Relaxed point defects in ScTaO4 (P2/c)

Each is one defect in a periodic cell, named by the atoms that it adds and removes. Nearby atoms may have rearranged, and its site needn't be the most stable one. Unless it was free, the lattice is the bulk crystal's, which may come from another functional.

Ta in place of one Sc atom (O160Sc39Ta41, charge +2), loosely relaxed in r2SCAN:
240
Lattice="-14.5542 0 5.0857 -9.4788 11.3795 -5.1243 -9.4788 -11.3795 -5.1243" pbc="T T T"
Ta -16.567 -1.854 -8.955
Ta -18.991 0.974 -8.971
O -20.101 -0.618 -8.228
O -15.356 -0.644 -8.165
O -20.272 2.148 -8.1
O -15.578 -3.429 -8.022
O -15.587 2.246 -8.022
O -17.684 -2.229 -7.359
O -17.944 0.701 -7.305
O -17.682 3.46 -7.345
O -22.688 0.652 -7.231
Sc -14.273 -6.686 -6.427
Ta -21.456 -3.86 -6.418
Ta -16.666 -3.854 -6.4
Ta -11.853 -3.855 -6.405
Sc -23.87 -1.008 -6.422
Sc -19.073 -1.048 -6.387
Sc -14.248 -1.014 -6.405
Ta -21.484 1.831 -6.388
Ta -11.853 1.836 -6.399
Ta -16.629 1.866 -6.384
Sc -19.058 4.703 -6.403
Sc -14.23 4.694 -6.392
O -20.198 0.648 -5.654
O -20.215 -5.038 -5.617
O -15.412 -5.031 -5.617
O -10.606 -5.036 -5.605
O -15.424 0.649 -5.617
O -29.849 0.652 -5.627
O -25.018 0.653 -5.635
O -10.605 0.656 -5.607
O -15.402 6.344 -5.613
O -10.598 6.351 -5.609
O -15.624 -7.931 -5.463
O -10.822 -7.919 -5.475
O -25.246 -2.24 -5.476
O -20.442 -2.245 -5.465
O -15.637 -2.242 -5.46
O -10.83 -2.244 -5.456
O -25.243 3.447 -5.479
O -20.438 3.438 -5.49
O -15.639 3.437 -5.474
O -10.831 3.451 -5.453
O -10.819 9.151 -5.46
O -12.917 -9.134 -4.799
O -22.551 -3.441 -4.823
O -17.758 -3.439 -4.809
O -12.947 -3.441 -4.804
O -27.369 2.25 -4.83
O -22.551 2.219 -4.823
O -17.757 2.244 -4.815
O -12.948 2.251 -4.798
O -12.926 7.95 -4.797
O -17.967 -6.338 -4.656
O -13.157 -6.323 -4.669
O -22.777 -0.653 -4.665
O -27.592 -0.647 -4.667
O -17.961 -0.643 -4.683
O -22.774 5.02 -4.677
O -13.168 -0.651 -4.647
O -32.436 -0.618 -4.631
O -17.967 5.04 -4.647
O -13.16 5.046 -4.64
Sc -14.322 -10.368 -3.859
Ta -16.723 -7.52 -3.861
Ta -11.923 -7.487 -3.898
Sc -23.937 -4.665 -3.876
Sc -19.127 -4.689 -3.852
Sc -14.324 -4.666 -3.851
Ta -26.341 -1.832 -3.873
Ta -21.542 -1.835 -3.853
Ta -16.723 -1.827 -3.853
Ta -11.916 -1.832 -3.851
Sc -28.736 1.012 -3.875
Sc -23.952 0.995 -3.86
Sc -19.13 1.002 -3.864
Ta -26.335 3.859 -3.873
Ta -21.516 3.862 -3.865
Sc -19.121 6.715 -3.858
Sc -14.321 6.706 -3.855
Ta -16.717 9.548 -3.86
Ta -11.937 9.526 -3.865
Ta -7.102 -7.486 -3.797
Sc -9.512 -4.679 -3.848
Ta -7.109 -1.831 -3.844
Sc -14.311 1.007 -3.845
Sc -9.512 1.011 -3.848
Ta -16.729 3.86 -3.842
Ta -11.912 3.859 -3.843
Sc -9.512 6.702 -3.848
O -20.284 -6.359 -3.056
O -10.658 -6.367 -3.053
O -25.091 -6.339 -3.087
O -15.462 -6.347 -3.068
O -25.094 -0.652 -3.074
O -20.278 -0.653 -3.079
O -10.668 -0.653 -3.055
O -15.476 -0.65 -3.058
O -25.091 5.041 -3.078
O -20.28 5.044 -3.072
O -15.474 5.038 -3.067
O -10.668 5.045 -3.05
O -5.865 5.046 -3.055
O -15.466 10.732 -3.067
O -5.868 -6.322 -3.026
O -5.857 -0.651 -3.049
O -20.508 -9.16 -2.91
O -15.69 -9.13 -2.904
O -20.508 -3.451 -2.915
O -10.895 -3.453 -2.905
O -25.32 -3.444 -2.924
O -15.706 -3.444 -2.912
O -6.078 -3.441 -2.891
O -25.322 2.244 -2.924
O -20.509 2.242 -2.929
O -15.705 2.241 -2.912
O -10.891 2.248 -2.895
O -6.078 2.251 -2.897
O -20.507 7.938 -2.911
O -15.693 7.94 -2.906
O -10.878 7.958 -2.892
O -12.942 -7.962 -2.273
O -17.815 -7.932 -2.255
O -27.437 -2.245 -2.272
O -22.625 -2.244 -2.257
O -17.816 -2.245 -2.258
O -27.434 3.449 -2.27
O -22.617 3.45 -2.276
O -17.816 3.448 -2.251
O -17.812 9.14 -2.258
O -22.62 -7.941 -2.244
O -13.008 -2.251 -2.248
O -8.194 -2.244 -2.239
O -13.006 3.45 -2.24
O -8.194 3.451 -2.241
O -12.993 9.154 -2.246
O -18.04 -10.726 -2.098
O -13.223 -5.051 -2.102
O -27.656 -5.036 -2.12
O -22.848 -5.033 -2.114
O -18.043 -5.046 -2.088
O -8.419 -5.036 -2.09
O -18.037 0.65 -2.109
O -27.662 0.658 -2.112
O -22.847 0.653 -2.111
O -13.231 0.654 -2.087
O -8.42 0.656 -2.089
O -27.646 6.349 -2.117
O -22.843 6.341 -2.116
O -18.037 6.345 -2.1
O -13.229 6.353 -2.098
O -8.427 6.351 -2.086
Ta -21.575 -9.548 -1.345
Ta -16.789 -9.544 -1.305
Sc -24 -6.676 -1.33
Sc -19.203 -6.712 -1.294
Sc -14.377 -6.712 -1.315
Ta -21.594 -3.86 -1.311
Ta -16.789 -3.861 -1.305
Ta -11.985 -3.86 -1.299
Ta -7.172 -3.855 -1.291
Sc -24.005 -1.008 -1.31
Sc -19.198 -1.015 -1.311
Sc -14.382 -1.015 -1.298
Sc -9.574 -1.008 -1.3
Sc -4.777 -1.014 -1.29
Ta -21.6 1.835 -1.316
Ta -16.79 1.825 -1.305
Ta -11.979 1.834 -1.293
Ta -7.172 1.836 -1.296
Sc -24.001 4.68 -1.319
Sc -19.197 4.69 -1.306
Sc -14.383 4.69 -1.303
Sc -9.578 4.68 -1.29
Ta -26.391 7.526 -1.334
Ta -21.602 7.52 -1.316
Ta -16.79 7.526 -1.305
Sc -19.189 10.372 -1.311
O -20.356 -5.051 -0.507
O -15.536 -5.046 -0.521
O -10.732 -5.033 -0.495
O -15.542 0.65 -0.5
O -20.348 0.654 -0.522
O -10.733 0.653 -0.499
O -5.917 0.658 -0.498
O -15.542 6.345 -0.509
O -20.351 6.353 -0.511
O -20.571 -2.251 -0.361
O -15.763 -2.245 -0.352
O -10.954 -2.244 -0.352
O -1.082 0.7 -0.391
O -20.573 3.45 -0.37
O -15.763 3.448 -0.358
O -20.586 9.154 -0.363
O -20.638 -7.962 -0.336
O -6.142 -2.246 -0.337
O -10.962 3.449 -0.333
O -22.684 -3.452 0.295
O -13.072 -3.451 0.306
O -17.874 -3.444 0.302
O -8.26 -3.444 0.315
O -22.688 2.248 0.286
O -17.875 2.241 0.302
O -13.071 2.242 0.319
O -8.258 2.244 0.314
O -17.886 7.94 0.296
O -22.702 7.957 0.283
O -22.787 -9.232 0.365
O -22.921 -6.367 0.443
O -22.911 -0.652 0.445
O -18.103 -0.65 0.448
O -22.912 5.045 0.441
O -18.118 -6.346 0.459
O -13.301 -0.653 0.469
O -8.486 -0.652 0.464
O -3.669 -0.644 0.469
O -18.105 5.038 0.457
O -13.299 5.043 0.463
Sc -19.255 -4.665 1.241
Sc -14.452 -4.69 1.243
Ta -16.857 -1.827 1.243
Ta -12.038 -1.835 1.244
Sc -19.268 1.008 1.235
Ta -21.668 3.859 1.233
Ta -16.85 3.859 1.233
Sc -19.258 6.706 1.246
Sc -14.45 1.003 1.255
Sc -9.628 0.996 1.251
Ta -12.063 3.862 1.256
O -10.802 -0.653 2.055
O -15.618 -0.643 2.073
O -15.821 -3.439 2.199
O -15.823 2.243 2.206
O -17.942 -2.241 2.85
O -13.137 -2.244 2.856
O -17.94 3.436 2.864
O -18.156 0.649 3.007
O -13.381 0.648 3.044
Sc -14.507 -1.047 3.778
Ta -16.949 1.865 3.776

Sc in place of one Ta atom (O160Sc41Ta39, charge -2), loosely relaxed in r2SCAN:
240
Lattice="-14.5542 0 5.0857 -9.4788 11.3795 -5.1243 -9.4788 -11.3795 -5.1243" pbc="T T T"
Ta -16.588 -1.843 -8.967
Sc -18.969 1.025 -8.964
O -20.149 -0.656 -8.168
O -15.337 -0.669 -8.177
O -15.569 -3.462 -8.017
O -20.387 2.233 -8.026
O -15.523 2.201 -7.968
O -17.681 -2.257 -7.363
O -22.712 0.643 -7.212
O -17.899 0.621 -7.203
O -17.715 3.394 -7.25
Sc -14.254 -6.7 -6.405
Ta -21.462 -3.859 -6.417
Ta -16.658 -3.862 -6.408
Ta -11.864 -3.85 -6.41
Sc -23.865 -1.021 -6.425
Sc -19.054 -1.01 -6.417
Sc -14.269 -0.98 -6.4
Ta -21.46 1.826 -6.417
Ta -16.672 1.87 -6.449
Sc -19.036 4.659 -6.424
Sc -14.283 4.675 -6.449
O -20.21 -5.039 -5.627
O -15.413 -5.044 -5.61
O -10.637 -5.032 -5.623
O -29.831 0.622 -5.646
O -25.018 0.643 -5.637
O -20.213 0.649 -5.617
O -15.415 0.65 -5.603
O -10.596 0.653 -5.614
O -10.583 6.345 -5.607
O -15.41 6.356 -5.587
O -15.637 -7.936 -5.466
O -15.634 -2.25 -5.463
O -25.249 -2.247 -5.48
O -20.437 -2.249 -5.467
O -10.839 -2.236 -5.464
O -25.232 3.434 -5.486
O -20.44 3.436 -5.467
O -10.814 3.446 -5.462
O -10.81 9.147 -5.45
O -10.85 -7.936 -5.45
O -15.611 3.432 -5.422
O -12.957 -9.145 -4.797
O -22.556 -3.45 -4.816
O -17.749 -3.458 -4.805
O -12.953 -3.445 -4.8
O -27.344 2.233 -4.823
O -22.553 2.234 -4.809
O -12.929 2.238 -4.807
O -12.927 7.929 -4.794
O -17.972 -6.351 -4.66
O -32.393 -0.669 -4.672
O -27.581 -0.656 -4.681
O -22.776 -0.661 -4.666
O -17.721 2.215 -4.748
O -22.773 5.03 -4.665
O -13.177 -6.348 -4.642
O -17.981 -0.672 -4.646
O -13.166 -0.654 -4.643
O -17.969 5.027 -4.64
O -13.155 5.042 -4.647
Sc -14.32 -10.382 -3.851
Ta -16.728 -7.529 -3.856
Sc -23.94 -4.695 -3.873
Sc -19.133 -4.69 -3.857
Sc -9.482 -4.739 -3.884
Ta -26.345 -1.832 -3.872
Ta -21.527 -1.84 -3.861
Ta -16.72 -1.84 -3.855
Sc -28.761 1.025 -3.885
Sc -23.932 0.997 -3.874
Sc -19.111 1.003 -3.856
Sc -14.34 1.017 -3.876
Sc -9.517 1.008 -3.853
Ta -16.721 3.839 -3.852
Ta -26.329 3.852 -3.881
Ta -21.523 3.851 -3.868
Ta -11.92 3.86 -3.867
Sc -19.118 6.689 -3.868
Sc -14.311 6.685 -3.852
Ta -16.725 9.54 -3.864
Ta -11.906 9.547 -3.853
Ta -11.923 -7.527 -3.844
Sc -7.109 -7.515 -3.843
Sc -14.325 -4.681 -3.85
Ta -11.92 -1.84 -3.847
Ta -7.109 -1.828 -3.843
Ta -7.109 3.851 -3.843
Sc -9.51 6.693 -3.843
O -20.282 -6.352 -3.085
O -25.096 -6.337 -3.079
O -15.478 -6.349 -3.06
O -25.086 -0.659 -3.077
O -20.284 -0.658 -3.06
O -15.482 -0.655 -3.056
O -10.668 -0.656 -3.059
O -25.074 5.031 -3.083
O -20.28 5.028 -3.065
O -10.664 5.032 -3.058
O -15.475 10.718 -3.059
O -10.698 -6.35 -3.032
O -5.782 -6.268 -2.99
O -5.862 -0.642 -3.045
O -15.474 5.03 -3.05
O -5.865 5.032 -3.044
O -15.699 -9.146 -2.916
O -25.325 -3.45 -2.931
O -10.901 -3.453 -2.91
O -20.51 -3.449 -2.911
O -15.703 -3.45 -2.905
O -6.082 -3.418 -2.888
O -25.295 2.234 -2.928
O -20.502 2.238 -2.913
O -15.684 2.245 -2.874
O -10.889 2.24 -2.912
O -6.087 2.24 -2.892
O -20.503 7.921 -2.92
O -15.695 7.929 -2.909
O -10.889 7.929 -2.899
O -22.64 -7.947 -2.302
O -17.811 -7.943 -2.257
O -27.441 -2.232 -2.275
O -22.622 -2.24 -2.263
O -27.401 3.444 -2.275
O -22.614 3.443 -2.259
O -13.005 3.444 -2.261
O -17.814 9.131 -2.258
O -13.019 -7.945 -2.238
O -17.814 -2.247 -2.249
O -13.013 -2.24 -2.242
O -8.199 -2.235 -2.237
O -17.809 3.442 -2.229
O -8.201 3.442 -2.24
O -13.002 9.133 -2.245
O -18.038 -10.73 -2.108
O -27.669 -5.034 -2.118
O -22.842 -5.023 -2.138
O -18.033 -5.036 -2.114
O -13.235 -5.039 -2.094
O -8.426 -5.038 -2.077
O -27.642 0.649 -2.126
O -22.841 0.649 -2.111
O -18.034 0.646 -2.089
O -13.234 0.651 -2.109
O -8.426 0.653 -2.09
O -27.614 6.347 -2.102
O -22.839 6.335 -2.115
O -18.041 6.34 -2.098
O -13.227 6.337 -2.087
O -8.422 6.333 -2.085
Ta -16.792 -9.554 -1.308
Ta -21.58 -9.51 -1.276
Sc -23.968 -6.704 -1.276
Sc -19.216 -6.72 -1.301
Sc -14.386 -6.699 -1.3
Ta -21.604 -3.869 -1.301
Ta -16.803 -3.863 -1.291
Ta -11.969 -3.863 -1.309
Ta -7.169 -3.869 -1.3
Sc -24 -1.013 -1.312
Sc -19.19 -1.013 -1.304
Sc -14.386 -0.998 -1.3
Sc -9.583 -1.013 -1.297
Sc -4.773 -1.013 -1.288
Ta -26.403 1.832 -1.331
Ta -21.594 1.828 -1.313
Ta -16.786 1.827 -1.288
Ta -11.987 1.827 -1.313
Ta -7.179 1.828 -1.288
Ta -2.369 1.832 -1.27
Sc -23.997 4.679 -1.319
Sc -19.186 4.674 -1.305
Sc -14.386 4.666 -1.3
Sc -9.586 4.674 -1.296
Ta -26.388 7.529 -1.315
Ta -21.593 7.517 -1.317
Ta -16.789 7.521 -1.308
Sc -19.197 10.37 -1.307
O -20.536 -7.985 -0.475
O -20.347 -5.038 -0.523
O -15.538 -5.039 -0.507
O -10.74 -5.036 -0.487
O -10.738 0.647 -0.511
O -5.932 0.649 -0.489
O -1.13 0.649 -0.474
O -20.346 0.653 -0.511
O -15.538 0.651 -0.491
O -20.351 6.333 -0.515
O -15.546 6.337 -0.514
O -20.574 -2.235 -0.364
O -15.76 -2.24 -0.358
O -10.959 -2.247 -0.351
O -20.571 3.442 -0.36
O -10.964 3.442 -0.371
O -20.571 9.122 -0.362
O -6.15 -2.241 -0.338
O -15.768 3.444 -0.339
O -22.729 -9.179 0.243
O -17.872 -3.453 0.309
O -22.692 -3.417 0.287
O -13.07 -3.449 0.304
O -8.263 -3.449 0.311
O -22.686 2.241 0.292
O -17.884 2.24 0.311
O -13.089 2.245 0.273
O -8.271 2.238 0.312
O -22.682 7.917 0.292
O -17.884 7.929 0.298
O -18.075 -6.35 0.431
O -22.991 -6.268 0.389
O -22.911 -0.642 0.444
O -22.907 5.032 0.444
O -13.299 5.03 0.449
O -18.105 -0.656 0.458
O -13.291 -0.655 0.455
O -8.489 -0.658 0.46
O -3.686 -0.659 0.476
O -18.109 5.032 0.457
Sc -14.448 -4.681 1.249
Ta -16.853 -1.84 1.247
Sc -19.262 6.693 1.243
Sc -19.291 -4.739 1.283
Ta -12.053 -1.84 1.255
Sc -19.256 1.008 1.252
Sc -14.432 1.017 1.276
Sc -9.661 1.003 1.256
Ta -12.052 3.839 1.252
Ta -16.852 3.86 1.266
O -15.606 -0.654 2.043
O -10.792 -0.672 2.045
O -11.051 2.215 2.148
O -15.819 -3.445 2.199
O -15.844 2.238 2.207
O -13.138 -2.25 2.863
O -17.934 -2.236 2.863
O -17.958 3.446 2.862
O -18.177 0.653 3.013
O -13.357 0.65 3.002
Sc -14.504 -0.98 3.799
